Trigonal V4C3O from first principles

V4C3O was derived from Ti4C3O (R-3m; itself a constructed crystal) by replacing Ti by Hf, then replacing Hf by V.

We optimised the atoms and lattice with plane-wave r2SCAN in our DFT code, keeping the symmetry. We then ran RPA@r2SCAN (VASP) on the result. For comparison we relaxed it with the hybrid HSE06 (our DFT code) and the machine-learned potential MACE-MPA-0.

Computing times, on virtual CPUs of a shared AMD EPYC server
Method | k-points | One run
r2SCAN (our DFT code) | 13×13×13 | 92 s on 1 CPU
r2SCAN (our DFT code, second run) | 13×13×13 | 68 s on 1 CPU
HSE06 (our DFT code) | 11×11×11 | 70 s on 12 CPUs
RPA@r2SCAN (VASP) | n/a | not given
MACE-MPA-0 | n/a | under 1 s on 1 CPU
PBEsol+DMFT (w2dynamics) | 14×14×14 | not given
One run is the wall time to compute the 8-atom cell from scratch, at fixed geometry with those k-points, plus any analysis of its bands, orbitals and charges, which differs between methods. The RPA's time for a cell covers about twenty starts of its program, on the primitive cell and several k-meshes, which count as one run. DMFT's k-points and times are for primitive cells, which can have fewer atoms, and one run covers its bands and all the iterations of its loop.

The formation energy's elemental references include diamond-cubic C. The RPA's numerical error is about 5 meV per atom in a crystal with a clear gap and 15 in one without, or at times three times that, so it doesn't resolve smaller differences. HSE06 tends to make a metal's bands too wide and its moments too large, so a GGA is often nearer to measurement. The density of states is a broadened average over interpolated bands, and can be 20% or more from the value at the Fermi level itself.

data_V4C3O
_symmetry_space_group_name_H-M 'R-3m'
_symmetry_Int_Tables_number 166
_cell_length_a 2.921
_cell_length_b 2.921
_cell_length_c 29.324
_cell_angle_alpha 90
_cell_angle_beta 90
_cell_angle_gamma 120
loop_
_atom_site_label
_atom_site_fract_x
_atom_site_fract_y
_atom_site_fract_z
C1 0 0 0
C2 0 0 0.2506
O1 0 0 0.5
V1 0 0 0.1182
V2 0 0 0.3757

Property | Method and value
Formation energy (eV/atom) | r2SCAN gives −0.955, HSE06 gives −0.883, RPA@r2SCAN gives −0.857
Volume per atom (Å³) | r2SCAN gives 9.03, HSE06 gives 8.81, MACE-MPA-0 gives 9.93
Bulk modulus (GPa) | MACE-MPA-0 gives 255
Density of states at E_F (states/eV per atom) | r2SCAN gives 0.51, HSE06 gives 0.35

It has no band gap in r2SCAN, and the states at the Fermi level are mainly V d. It has none in HSE06 either. Dynamical mean-field theory (PBEsol+DMFT in w2dynamics; U = 5.8 eV and J = 0.64 eV on V d; a static U of 8 eV on O p) describes the paramagnet at 600 K. Such results depend on U and J, and some true Mott insulators stay metals. The paramagnet is a Fermi liquid. It has a mass enhancement of 1.3 and no large unscreened d moment.

At 0 K, MACE-MPA-0 finds it unstable, with imaginary vibration in a supercell of 32 atoms (down to 117i cm⁻¹).